Relaxed point defects in TaVC (P3m1)

Each is one defect in a periodic cell, named by the atoms that it adds and removes. Nearby atoms may have rearranged, and its site needn't be the most stable one. Unless it was free, the lattice is the bulk crystal's, which may come from another functional.

Cu in place of one Ta atom (C16CuTa15V16), relaxed in r2SCAN:
48
Lattice="7.5262 2.6071 -4.7235 -1.5052 7.8214 -4.7235 -1.5052 7.8214 4.7235" pbc="T T T"
V 4.504 9.55 -7.105
C 3.003 8.682 -6.021
C 6.018 8.68 -6.024
C 4.51 11.301 -6.02
Ta 3.009 5.215 -4.719
Ta 6.042 5.164 -4.718
Cu -1.503 7.82 -4.652
Ta 1.457 7.827 -4.723
Ta 4.515 7.82 -4.712
Ta -0.024 10.376 -4.719
Ta 3.003 10.427 -4.715
Ta 4.513 13.043 -4.715
Ta 3.044 15.69 -4.719
V 1.494 4.323 -2.376
V 4.516 4.345 -2.377
V 0.012 6.945 -2.386
V 6.016 6.936 -2.405
V 3.024 6.973 -2.376
V -1.503 9.575 -2.382
V 1.516 9.569 -2.373
V 4.556 9.582 -2.357
V 0.001 12.177 -2.378
V 2.995 12.176 -2.393
V 1.497 14.768 -2.378
V 4.513 14.759 -2.373
C -0.003 3.451 -1.296
C 2.996 3.477 -1.29
C 1.504 6.084 -1.307
C 4.508 6.095 -1.29
C 0.008 8.698 -1.301
C 3.031 8.706 -1.296
C 6.023 8.666 -1.322
C -1.501 11.309 -1.297
C 1.515 11.295 -1.287
C 4.498 11.308 -1.317
C -0.013 13.912 -1.297
C 3.018 13.897 -1.287
Ta -0.002 5.203 -0.006
Ta 2.999 5.221 0.011
Ta -1.504 7.821 -0.009
Ta 1.514 7.829 -0.006
Ta 0.001 10.43 0.011
Ta 3.065 10.435 0.006
Ta -1.534 13.075 0
V 1.517 9.572 2.319
V -0.037 6.974 2.363
V -1.505 9.513 2.367
C 0.022 8.701 3.402

Cu in place of one V atom (C16CuTa16V15), relaxed in r2SCAN:
48
Lattice="7.5262 2.6071 -4.7235 -1.5052 7.8214 -4.7235 -1.5052 7.8214 4.7235" pbc="T T T"
V 4.513 9.589 -7.085
C 3.017 8.688 -6.018
C 6.028 8.705 -6.029
C 4.468 11.269 -5.991
Ta 6.035 5.212 -4.717
Ta 1.509 7.825 -4.713
Ta 4.53 7.83 -4.722
Ta 2.985 10.413 -4.689
Ta 1.522 13.03 -4.721
Ta 4.537 13.03 -4.742
Ta 3.029 15.64 -4.721
V 1.51 4.345 -2.381
V 4.54 4.328 -2.37
V 6.053 6.949 -2.371
V 0.013 6.983 -2.368
V 3.02 6.953 -2.375
V 1.49 9.543 -2.368
Cu -1.503 9.563 -2.443
V 4.524 9.564 -2.381
V -0.021 12.162 -2.361
V 3.018 12.165 -2.37
V 1.512 14.776 -2.381
V 4.526 14.777 -2.37
C 0.004 3.488 -1.303
C 3.01 3.475 -1.294
C 1.517 6.084 -1.296
C 4.532 6.08 -1.307
C 0.056 8.664 -1.265
C 3.021 8.689 -1.296
C 6.027 8.701 -1.293
C 1.501 11.293 -1.305
C 4.512 11.298 -1.303
C -1.5 11.362 -1.267
C 0.01 13.909 -1.295
C 3.017 13.907 -1.293
Ta -0.002 0.025 0.006
Ta 1.489 2.606 0.008
Ta 0.007 5.228 0.006
Ta -1.5 7.843 -0.021
Ta 1.54 7.807 0.03
Ta -0.011 10.423 -0.021
Ta 3.007 10.424 0.006
Ta 1.509 13.028 0.002
Ta -1.5 13.074 0.034
V 0.002 6.966 2.343
V -1.504 9.565 2.336
V 1.499 9.56 2.343
C 0.003 8.695 3.42

Cu in place of one C atom (C15CuTa16V16), relaxed in r2SCAN:
48
Lattice="7.5262 2.6071 -4.7235 -1.5052 7.8214 -4.7235 -1.5052 7.8214 4.7235" pbc="T T T"
V 5.636 12.389 -7.189
V 4.527 9.554 -7.061
C 5.992 8.647 -5.971
C 3.005 8.691 -6.005
C 4.479 11.299 -6.006
Ta 2.998 5.225 -4.68
Ta 5.988 5.233 -4.71
Ta -1.489 7.828 -4.678
Ta 1.5 7.825 -4.687
Ta 4.5 7.827 -4.68
Ta 0.002 10.411 -4.678
Ta 3.035 10.449 -4.722
Ta 1.5 13.016 -4.672
Ta 4.511 13.039 -4.674
Ta 3.025 15.657 -4.672
V 1.508 4.269 -2.354
V 0.004 6.486 -2.44
Cu 0.014 8.683 -2.386
V 4.583 9.595 -2.354
V 1.911 9.789 -2.44
V 1.489 14.783 -2.365
V 4.444 4.375 -2.345
V 2.989 6.965 -2.322
V 5.959 6.999 -2.345
V 0.011 12.159 -2.338
V 3.053 12.205 -2.347
V 4.504 14.718 -2.347
C 0.002 3.442 -1.265
C 3 3.452 -1.26
C 6.037 8.712 -1.26
C -1.525 11.329 -1.283
C 4.546 11.313 -1.265
C -0.003 13.91 -1.281
C 2.978 13.923 -1.263
C 1.529 6.032 -1.243
C 4.483 6.102 -1.245
C 3.067 8.695 -1.243
C 1.529 11.344 -1.247
Ta -1.49 7.821 -0.021
Ta 1.499 7.825 -0.015
Ta 0.008 10.415 -0.021
Ta -1.51 13.004 0.001
Ta -0.004 5.19 0.068
Ta 3.029 10.444 0.068
V 0.007 6.97 2.362
V 1.493 9.545 2.362
V -1.49 9.55 2.365
C 0.006 8.687 3.453
